Relaxed structures from a DFT study of these cases:
- the reaction Ga(OiPr)* + F* + iPrOH(g) → Ga(OiPr)2* + HF(g) at a top Ga atom (originally bonded to 3 F and 2 O) on fluorinated β-Ga2O3(010), with 11.6 F per nm²
- the reaction Ga(OiPr)2* + F* → Ga vacancy + GaF(OiPr)2(g) at a top Ga atom (originally bonded to 3 F and 2 O) on fluorinated β-Ga2O3(010), with 11.6 F per nm²
- the reaction Ga* + 3 F* → Ga vacancy + GaF3(g) at a top Ga atom (originally bonded to 3 F and 2 O) on fluorinated β-Ga2O3(010), with 11.6 F per nm²
- the reaction Ga* + 3 F* + 2 iPrOH(g) → Ga vacancy + GaF(OiPr)2(g) + 2 HF(g) at a top Ga atom (originally bonded to 3 F and 2 O) on fluorinated β-Ga2O3(010), with 11.6 F per nm²
- the vacancy left by removing a top Ga atom (originally bonded to 3 F and 2 O) and 3 F on fluorinated β-Ga2O3(010), with 11.6 F per nm²
- a top Ga atom (originally bonded to 3 F and 2 O) carrying 1 OiPr (the surface has 1 F fewer) on fluorinated β-Ga2O3(010), with 11.6 F per nm²
- a top Ga atom (originally bonded to 3 F and 2 O) carrying 2 OiPr (the surface has 2 F fewer) on fluorinated β-Ga2O3(010), with 11.6 F per nm²

They can include metastable forms and reference structures, such as a clean host or a free molecule. Learned potentials proposed many of the starting structures, and made any amorphous part.

A slab (C6F30Ga48H14O58), relaxed in r2SCAN+rVV10 with the first 48 atoms held:
156
Lattice="11.595 0 0 -2.9132 11.8541 0 0 0 30" pbc="T T F"
F 0.421 1.846 6.002
F 6.207 1.847 6.006
F 2.45 10.017 6.001
F 8.243 10.016 6
F 1.438 5.93 6.186
F 7.235 5.929 6.186
F 4.337 5.929 6.371
F 10.134 5.93 6.371
Ga 0.072 5.023 7.224
Ga 5.868 5.022 7.224
Ga 2.802 6.839 7.224
Ga 8.6 6.838 7.224
F 1.545 0.019 7.572
F 7.342 0.02 7.572
Ga 1.18 1.976 7.566
Ga 6.975 1.976 7.567
O 1.456 3.825 7.609
F 4.438 3.794 7.647
O 7.253 3.825 7.608
F 10.237 3.793 7.646
O 1.418 8.035 7.608
O 7.216 8.034 7.609
F -1.565 8.067 7.646
F 4.232 8.066 7.645
Ga 1.692 9.885 7.566
Ga 7.489 9.884 7.566
F 1.327 11.842 7.574
F 7.126 11.844 7.573
O 0.003 5.939 8.832
O 2.871 5.923 8.832
O 5.801 5.938 8.832
O 8.669 5.922 8.832
O 2.711 2.022 8.922
O 8.508 2.022 8.923
Ga 2.882 4.02 8.894
Ga 8.68 4.019 8.893
Ga -0.009 7.841 8.893
Ga 5.79 7.84 8.894
O 0.161 9.838 8.921
O 5.959 9.839 8.92
Ga 4.268 1.071 9.055
Ga 10.066 1.071 9.054
O 0.104 1.823 9.086
O 5.9 1.823 9.087
O 2.77 10.037 9.085
O 8.567 10.038 9.085
Ga -1.396 10.79 9.053
Ga 4.402 10.79 9.053
Ga -0.034 4.849 10.322
Ga 5.764 4.847 10.318
Ga 2.906 7.014 10.318
Ga 8.706 7.007 10.325
O 4.16 3.967 10.371
O 9.955 3.971 10.375
O -1.285 7.888 10.376
O 4.512 7.893 10.372
O 1.539 3.847 10.47
O 7.335 3.849 10.471
O 1.333 8.013 10.466
O 7.135 8.013 10.472
O 4.264 0.068 10.598
O 10.064 0.059 10.585
Ga 1.343 1.854 10.563
Ga 7.136 1.855 10.566
Ga 1.528 10.01 10.556
Ga 7.334 10.003 10.566
O -1.394 11.796 10.591
O 4.409 11.798 10.589
Ga 2.988 4.073 11.885
Ga 8.783 4.072 11.894
O 0.063 5.868 11.864
O 5.87 5.877 11.854
O 2.814 5.987 11.856
O 8.609 5.99 11.871
Ga -0.109 7.783 11.891
Ga 5.684 7.788 11.886
O 2.791 2.082 11.991
O 8.584 2.087 11.983
O 0.082 9.776 11.98
O 5.88 9.771 11.987
Ga 10.158 1.09 12.118
O 0.173 1.963 12.081
O 5.964 1.961 12.083
O 2.706 9.899 12.064
O 8.5 9.895 12.09
Ga -1.49 10.778 12.138
Ga 4.311 10.781 12.136
Ga 4.361 1.077 12.159
O 4.232 4.114 13.356
O 10.023 4.113 13.373
Ga 0.063 4.858 13.398
Ga 5.862 4.868 13.386
Ga 2.821 6.999 13.387
Ga 8.62 7.003 13.402
O 4.465 7.724 13.374
O -1.345 7.755 13.379
O 1.623 3.91 13.531
O 7.413 3.914 13.53
O 1.256 7.933 13.507
Ga 1.439 9.946 13.544
O 1.453 0.006 13.634
O 7.246 0.007 13.63
O 10.109 0 13.601
Ga 1.455 1.907 13.566
Ga 7.218 1.909 13.575
O 7.07 7.961 13.551
Ga 7.22 9.958 13.57
O 1.407 11.846 13.653
F 2.992 9.645 14.734
F 5.676 2.113 14.812
O 8.653 2.117 14.845
F -0.105 2.156 14.806
F 8.81 9.731 14.836
O 0.043 9.757 14.842
O 2.883 2.104 14.86
Ga 3.156 3.948 14.863
Ga 8.935 3.961 14.88
F 0.083 5.938 14.882
F 2.783 5.923 14.871
F 5.904 5.931 14.872
F 8.597 5.924 14.889
Ga -0.244 7.911 14.878
Ga 5.551 7.904 14.881
O 5.782 9.76 14.85
Ga 10.032 0.92 15.203
Ga -1.353 10.948 15.25
Ga 4.376 10.951 15.25
Ga 4.235 0.833 15.318
F 11.464 0.011 16.064
O 2.868 11.78 16.189
F 8.721 0.013 16.268
F 3.867 4.167 16.45
O -0.143 11.85 16.432
F 9.643 4.083 16.476
F 4.928 7.706 16.503
F -0.893 7.784 16.498
H 1.411 1.426 17.074
H 2.94 9.287 17.238
H 4.536 10.057 17.434
C 2.178 0.794 17.523
H 3.814 2.24 17.452
C 2.855 11.425 17.611
C 3.486 10.062 17.772
H 1.801 11.353 17.885
H -2.098 11.039 18.055
H 7.54 0.646 18.201
H 6.081 1.639 18.169
C 3.218 1.675 18.176
C 6.47 0.65 18.41
C -1.343 11.678 18.514
H 3.87 1.113 18.842
H 2.711 2.437 18.77
H 3.537 9.781 18.826
H -0.565 11.044 18.945
H 1.086 0.376 19.321
H 6.326 0.475 19.479

A slab (C6F30Ga48H14O58), relaxed in r2SCAN+rVV10 with the first 48 atoms held:
156
Lattice="11.595 0 0 -2.9132 11.8541 0 0 0 30" pbc="T T F"
F 0.421 1.846 6.002
F 6.207 1.847 6.006
F 2.45 10.017 6.001
F 8.243 10.016 6
F 1.438 5.93 6.186
F 7.235 5.929 6.186
F 4.337 5.929 6.371
F 10.134 5.93 6.371
Ga 0.072 5.023 7.224
Ga 5.868 5.022 7.224
Ga 2.802 6.839 7.224
Ga 8.6 6.838 7.224
F 1.545 0.019 7.572
F 7.342 0.02 7.572
Ga 1.18 1.976 7.566
Ga 6.975 1.976 7.567
O 1.456 3.825 7.609
F 4.438 3.794 7.647
O 7.253 3.825 7.608
F 10.237 3.793 7.646
O 1.418 8.035 7.608
O 7.216 8.034 7.609
F -1.565 8.067 7.646
F 4.232 8.066 7.645
Ga 1.692 9.885 7.566
Ga 7.489 9.884 7.566
F 1.327 11.842 7.574
F 7.126 11.844 7.573
O 0.003 5.939 8.832
O 2.871 5.923 8.832
O 5.801 5.938 8.832
O 8.669 5.922 8.832
O 2.711 2.022 8.922
O 8.508 2.022 8.923
Ga 2.882 4.02 8.894
Ga 8.68 4.019 8.893
Ga -0.009 7.841 8.893
Ga 5.79 7.84 8.894
O 0.161 9.838 8.921
O 5.959 9.839 8.92
Ga 4.268 1.071 9.055
Ga 10.066 1.071 9.054
O 0.104 1.823 9.086
O 5.9 1.823 9.087
O 2.77 10.037 9.085
O 8.567 10.038 9.085
Ga -1.396 10.79 9.053
Ga 4.402 10.79 9.053
Ga -0.031 4.847 10.321
Ga 5.764 4.851 10.322
Ga 2.905 7.011 10.322
Ga 8.703 7.009 10.322
O 4.162 3.969 10.373
O 9.955 3.973 10.375
O -1.286 7.886 10.376
O 4.51 7.892 10.371
O 1.543 3.848 10.47
O 7.334 3.85 10.473
O 1.332 8.008 10.466
O 7.132 8.014 10.471
O 4.264 0.069 10.6
O 10.063 0.059 10.583
Ga 1.345 1.854 10.56
Ga 7.133 1.857 10.568
Ga 1.527 10.009 10.553
Ga 7.332 10.003 10.565
O -1.395 11.795 10.591
O 4.409 11.8 10.59
Ga 2.994 4.071 11.888
Ga 8.782 4.077 11.891
O 0.067 5.864 11.866
O 5.867 5.882 11.859
O 2.815 5.982 11.861
O 8.602 5.993 11.869
Ga -0.111 7.777 11.889
Ga 5.679 7.793 11.886
O 2.795 2.082 11.983
O 8.583 2.094 11.982
O 0.082 9.769 11.972
O 5.878 9.775 11.988
Ga 10.16 1.097 12.11
O 0.175 1.971 12.076
O 5.963 1.959 12.092
O 2.706 9.896 12.055
O 8.5 9.889 12.087
Ga -1.489 10.77 12.135
Ga 4.306 10.783 12.138
Ga 4.36 1.072 12.164
O 4.24 4.113 13.369
O 10.016 4.127 13.373
Ga 0.066 4.852 13.399
Ga 5.858 4.891 13.4
Ga 2.818 6.985 13.399
Ga 8.611 7.009 13.398
O -1.347 7.744 13.379
O 4.455 7.725 13.369
O 1.628 3.907 13.535
O 7.399 3.922 13.543
O 1.256 7.926 13.514
O 7.058 7.963 13.55
Ga 1.439 9.935 13.537
O 1.451 0.006 13.623
O 7.252 0.01 13.633
O 10.116 0.004 13.589
Ga 1.464 1.904 13.557
Ga 7.222 1.913 13.575
Ga 7.22 9.96 13.567
O 1.417 11.831 13.653
F 3.002 9.648 14.706
O 2.913 2.079 14.823
O 8.661 2.133 14.83
F -0.101 2.171 14.791
F 8.795 9.729 14.835
O 0.01 9.758 14.809
F 5.696 2.052 14.861
Ga 3.161 3.924 14.873
Ga 8.927 3.976 14.88
F 0.084 5.934 14.883
F 2.8 5.906 14.883
F 8.583 5.937 14.892
F 5.881 5.955 14.898
Ga -0.245 7.907 14.874
Ga 5.522 7.92 14.882
O 5.787 9.767 14.857
Ga 10.045 0.94 15.18
Ga -1.373 10.963 15.244
Ga 4.249 0.802 15.324
Ga 4.39 10.96 15.253
F 11.488 0.026 16.041
F 8.759 0.036 16.236
O 2.903 11.708 16.256
O -0.134 11.846 16.412
F 3.826 4.083 16.488
F 9.637 4.097 16.475
F -0.835 7.798 16.519
F 4.803 7.792 16.478
H 1.143 9.801 16.964
H 2.72 9.001 17.144
H 0.829 1.767 17.257
H 2.412 2.538 17.479
C 2.055 9.766 17.553
C 2.751 11.111 17.598
C 2.42 0.396 17.783
C 1.749 1.751 17.837
H 4.736 10.261 17.76
H -2.289 11.052 17.968
H 2.156 11.837 18.154
H 7.534 0.099 18.313
H 3.372 0.468 18.31
H -0.78 10.169 18.303
C 4.101 10.999 18.268
C -1.293 11.126 18.41
H 1.798 9.464 18.571
H 1.5 1.975 18.877
H 3.956 10.62 19.282
H -1.428 11.322 19.475

A slab (C6F30Ga48H14O58), relaxed in r2SCAN+rVV10 with the first 48 atoms held:
156
Lattice="11.595 0 0 -2.9132 11.8541 0 0 0 30" pbc="T T F"
F 0.421 1.846 6.002
F 6.207 1.847 6.006
F 2.45 10.017 6.001
F 8.243 10.016 6
F 1.438 5.93 6.186
F 7.235 5.929 6.186
F 4.337 5.929 6.371
F 10.134 5.93 6.371
Ga 0.072 5.023 7.224
Ga 5.868 5.022 7.224
Ga 2.802 6.839 7.224
Ga 8.6 6.838 7.224
F 1.545 0.019 7.572
F 7.342 0.02 7.572
Ga 1.18 1.976 7.566
Ga 6.975 1.976 7.567
O 1.456 3.825 7.609
F 4.438 3.794 7.647
O 7.253 3.825 7.608
F 10.237 3.793 7.646
O 1.418 8.035 7.608
O 7.216 8.034 7.609
F -1.565 8.067 7.646
F 4.232 8.066 7.645
Ga 1.692 9.885 7.566
Ga 7.489 9.884 7.566
F 1.327 11.842 7.574
F 7.126 11.844 7.573
O 0.003 5.939 8.832
O 2.871 5.923 8.832
O 5.801 5.938 8.832
O 8.669 5.922 8.832
O 2.711 2.022 8.922
O 8.508 2.022 8.923
Ga 2.882 4.02 8.894
Ga 8.68 4.019 8.893
Ga -0.009 7.841 8.893
Ga 5.79 7.84 8.894
O 0.161 9.838 8.921
O 5.959 9.839 8.92
Ga 4.268 1.071 9.055
Ga 10.066 1.071 9.054
O 0.104 1.823 9.086
O 5.9 1.823 9.087
O 2.77 10.037 9.085
O 8.567 10.038 9.085
Ga -1.396 10.79 9.053
Ga 4.402 10.79 9.053
Ga -0.033 4.849 10.322
Ga 5.764 4.849 10.319
Ga 2.906 7.012 10.321
Ga 8.705 7.008 10.324
O 4.16 3.968 10.369
O 9.955 3.973 10.375
O -1.284 7.887 10.378
O 4.511 7.893 10.371
O 1.54 3.847 10.47
O 7.336 3.851 10.47
O 1.334 8.011 10.467
O 7.134 8.014 10.472
O 4.263 0.068 10.599
O 10.063 0.058 10.584
Ga 1.343 1.853 10.561
Ga 7.136 1.857 10.565
Ga 1.529 10.009 10.556
Ga 7.334 10.003 10.566
O -1.395 11.794 10.592
O 4.41 11.8 10.587
Ga 2.989 4.071 11.883
Ga 8.783 4.075 11.893
O 0.068 5.866 11.868
O 5.871 5.881 11.853
O 2.815 5.984 11.86
O 8.61 5.994 11.872
Ga -0.107 7.779 11.892
Ga 5.682 7.79 11.885
O 2.789 2.08 11.987
O 8.582 2.09 11.981
O 0.084 9.772 11.98
O 5.88 9.772 11.988
Ga 10.156 1.092 12.115
O 0.172 1.964 12.077
O 5.962 1.96 12.079
O 2.707 9.9 12.065
O 8.5 9.895 12.091
Ga -1.487 10.773 12.139
Ga 4.312 10.783 12.132
Ga 4.359 1.075 12.162
O 4.24 4.111 13.348
O 10.025 4.117 13.371
Ga 0.07 4.854 13.401
Ga 5.864 4.876 13.387
Ga 2.824 6.986 13.399
Ga 8.621 7.008 13.403
O 4.463 7.723 13.375
O -1.341 7.755 13.383
O 1.629 3.903 13.538
O 7.414 3.921 13.526
O 1.263 7.929 13.515
Ga 1.444 9.943 13.545
O 1.447 0.004 13.634
O 7.244 0.009 13.625
O 10.102 0.003 13.597
Ga 1.451 1.904 13.561
Ga 7.212 1.914 13.572
O 7.07 7.966 13.554
Ga 7.222 9.962 13.571
O 1.401 11.842 13.656
F 2.998 9.639 14.742
O 2.894 2.086 14.842
F 5.675 2.113 14.802
O 8.648 2.127 14.838
F -0.106 2.156 14.798
F 8.812 9.732 14.839
O 0.044 9.761 14.838
Ga 3.183 3.929 14.863
Ga 8.935 3.969 14.876
F 0.09 5.937 14.883
F 2.8 5.9 14.882
F 5.906 5.94 14.874
F 8.598 5.929 14.891
Ga -0.237 7.913 14.879
Ga 5.546 7.911 14.882
O 5.785 9.766 14.857
Ga 10.019 0.929 15.197
Ga 4.374 10.953 15.241
Ga 4.224 0.831 15.323
Ga -1.356 10.951 15.25
F 11.425 0.01 16.06
O 2.849 11.778 16.161
F 8.69 0.04 16.263
F 3.963 4.105 16.424
F 9.654 4.082 16.469
F 4.885 7.716 16.49
F -0.876 7.787 16.504
O -0.211 11.835 16.484
H 1.489 2.423 17.008
H 3.303 9.375 17.278
H 4.722 10.407 17.634
C 2.822 11.469 17.59
H 1.056 0.142 17.695
C 2.086 0.484 17.743
H 3.101 2.4 17.742
C 2.091 1.991 17.806
C 3.658 10.235 17.846
H 1.788 11.223 17.809
H 7.218 1.082 18.113
H 5.565 1.705 18.12
C 6.185 0.836 18.361
H 1.668 2.308 18.761
H -0.059 10.63 18.835
H 3.615 9.961 18.902
C -0.198 11.703 18.967
H 3.66 0.316 19.242
H 6.116 0.657 19.435
H -0.883 11.848 19.805

A slab (C6F30Ga48H14O58), relaxed in r2SCAN+rVV10 with the first 48 atoms held:
156
Lattice="11.595 0 0 -2.9132 11.8541 0 0 0 30" pbc="T T F"
F 0.421 1.846 6.002
F 6.207 1.847 6.006
F 2.45 10.017 6.001
F 8.243 10.016 6
F 1.438 5.93 6.186
F 7.235 5.929 6.186
F 4.337 5.929 6.371
F 10.134 5.93 6.371
Ga 0.072 5.023 7.224
Ga 5.868 5.022 7.224
Ga 2.802 6.839 7.224
Ga 8.6 6.838 7.224
F 1.545 0.019 7.572
F 7.342 0.02 7.572
Ga 1.18 1.976 7.566
Ga 6.975 1.976 7.567
O 1.456 3.825 7.609
F 4.438 3.794 7.647
O 7.253 3.825 7.608
F 10.237 3.793 7.646
O 1.418 8.035 7.608
O 7.216 8.034 7.609
F -1.565 8.067 7.646
F 4.232 8.066 7.645
Ga 1.692 9.885 7.566
Ga 7.489 9.884 7.566
F 1.327 11.842 7.574
F 7.126 11.844 7.573
O 0.003 5.939 8.832
O 2.871 5.923 8.832
O 5.801 5.938 8.832
O 8.669 5.922 8.832
O 2.711 2.022 8.922
O 8.508 2.022 8.923
Ga 2.882 4.02 8.894
Ga 8.68 4.019 8.893
Ga -0.009 7.841 8.893
Ga 5.79 7.84 8.894
O 0.161 9.838 8.921
O 5.959 9.839 8.92
Ga 4.268 1.071 9.055
Ga 10.066 1.071 9.054
O 0.104 1.823 9.086
O 5.9 1.823 9.087
O 2.77 10.037 9.085
O 8.567 10.038 9.085
Ga -1.396 10.79 9.053
Ga 4.402 10.79 9.053
Ga -0.038 4.843 10.314
Ga 5.758 4.845 10.315
Ga 2.913 7.017 10.315
Ga 8.711 7.009 10.322
O 4.157 3.958 10.384
O 9.952 3.956 10.37
O -1.285 7.896 10.37
O 4.522 7.891 10.373
Ga 1.351 1.861 10.547
O 7.318 3.821 10.487
O 1.54 3.855 10.46
O 1.344 8.021 10.463
O 7.136 8.006 10.465
O 4.268 0.081 10.601
O 10.06 0.052 10.575
Ga 7.12 1.837 10.587
Ga 1.536 10.018 10.564
Ga 7.33 9.998 10.559
O -1.392 11.806 10.584
O 4.401 11.787 10.615
O 0.054 5.887 11.835
O 8.584 5.958 11.845
Ga 2.973 4.086 11.898
Ga 8.777 4.051 11.881
O 5.841 5.852 11.863
O 2.834 5.999 11.86
Ga -0.102 7.803 11.883
Ga 5.703 7.782 11.889
O 0.155 1.981 12.048
O 2.779 2.093 11.98
O 8.586 2.063 12
O 0.088 9.79 11.968
O 5.896 9.782 11.985
Ga 10.167 1.067 12.108
O 2.698 9.939 12.079
O 8.523 9.89 12.062
Ga -1.477 10.787 12.131
Ga 4.342 1.079 12.165
O 5.982 1.91 12.177
Ga 4.321 10.777 12.191
O 4.203 4.056 13.422
O 9.988 4.145 13.362
Ga 5.834 4.813 13.37
Ga 0.021 4.909 13.38
Ga 8.614 6.955 13.384
Ga 2.822 7.062 13.361
O -1.357 7.715 13.353
O 4.46 7.795 13.354
Ga 1.399 1.927 13.521
O 1.581 3.967 13.473
O 7.074 7.919 13.482
O 1.24 7.954 13.485
Ga 7.277 9.936 13.544
O 1.459 0.02 13.62
Ga 7.313 1.835 13.608
O 7.369 3.845 13.577
Ga 1.444 9.982 13.577
O 7.242 11.849 13.594
O 4.289 0.043 13.683
O 4.381 11.805 13.746
F 2.949 9.752 14.732
F -0.119 2.209 14.765
O 2.722 2.174 14.839
F 5.866 5.938 14.819
F 2.791 5.987 14.837
O -0.005 9.745 14.805
F 8.811 9.72 14.809
O 8.707 2.106 14.858
Ga 3 4.021 14.873
Ga 8.93 3.956 14.893
F 8.541 5.899 14.889
F 0.093 5.957 14.883
Ga -0.275 7.911 14.858
Ga 5.566 7.882 14.862
O 5.933 9.698 14.856
Ga 10.13 0.929 15.198
Ga -1.372 10.957 15.245
Ga 4.014 0.949 15.295
Ga 4.592 10.842 15.366
O 5.659 1.636 15.672
F 0.03 0.057 16.046
H 6.117 4.223 16.047
F 8.974 0.006 16.292
O 2.804 0.001 16.39
F 9.803 4.107 16.405
F 4.863 7.699 16.446
F -1.043 7.776 16.428
F 3.426 4.209 16.558
H 7.551 3.422 16.805
C 6.476 3.617 16.873
F 3.778 10.774 16.898
C 5.718 2.318 16.991
H 4.687 2.568 17.261
H 1.763 10.174 17.33
H 0.21 9.341 17.61
H 7.365 1.194 17.813
H 6.326 4.215 17.773
C 0.105 11.483 17.807
C 0.846 10.173 17.918
C 6.334 1.446 18.06
H -1.863 10.649 18.094
H 3.618 0.45 18.21
H 5.796 0.513 18.208
H 1.143 0.547 18.383
C -1.239 11.457 18.493
H 6.329 2.006 18.998
H 1.125 10.012 18.962
H -1.094 11.251 19.554

A molecule (C6FGaH14O2), relaxed in r2SCAN+rVV10:
24
C6FGaH14O2
Ga 0.787 0.26 0.568
F 2.243 1.152 0.917
O -0.446 0.913 -0.51
C -0.306 2.204 -1.123
C 0.894 2.23 -2.053
C -0.248 3.297 -0.072
H -1.221 2.321 -1.714
H 1.819 2.125 -1.479
H 0.831 1.417 -2.778
H 0.943 3.174 -2.598
H -1.113 3.237 0.589
H -0.241 4.285 -0.538
H 0.664 3.202 0.524
O 0.633 -1.285 1.387
C -0.488 -2.143 1.107
C -0.377 -3.317 2.06
C -0.48 -2.578 -0.347
H -1.418 -1.597 1.313
H -0.368 -2.97 3.093
H 0.55 -3.861 1.87
H -1.217 -4 1.926
H 0.451 -3.101 -0.575
H -0.576 -1.715 -1.012
H -1.315 -3.25 -0.556

A molecule (C6FGaH14O2), relaxed in r2SCAN+rVV10:
24
C6FGaH14O2
Ga 0.673 -0.293 -0.704
F 1.314 -0.402 -2.321
O 1.191 -1.545 0.412
C 0.654 -1.574 1.747
C 1.443 -2.622 2.506
C -0.832 -1.88 1.717
H 0.808 -0.594 2.22
H 1.301 -3.601 2.044
H 2.507 -2.386 2.49
H 1.112 -2.674 3.544
H -1.004 -2.84 1.227
H -1.239 -1.929 2.728
H -1.378 -1.102 1.177
O -0.393 1.029 -0.228
C -0.76 2.071 -1.145
C -1.543 1.507 -2.316
C 0.462 2.855 -1.588
H -1.413 2.727 -0.558
H -0.904 0.857 -2.92
H -2.4 0.933 -1.961
H -1.909 2.309 -2.96
H 1.123 2.22 -2.185
H 0.173 3.709 -2.204
H 1.012 3.226 -0.722
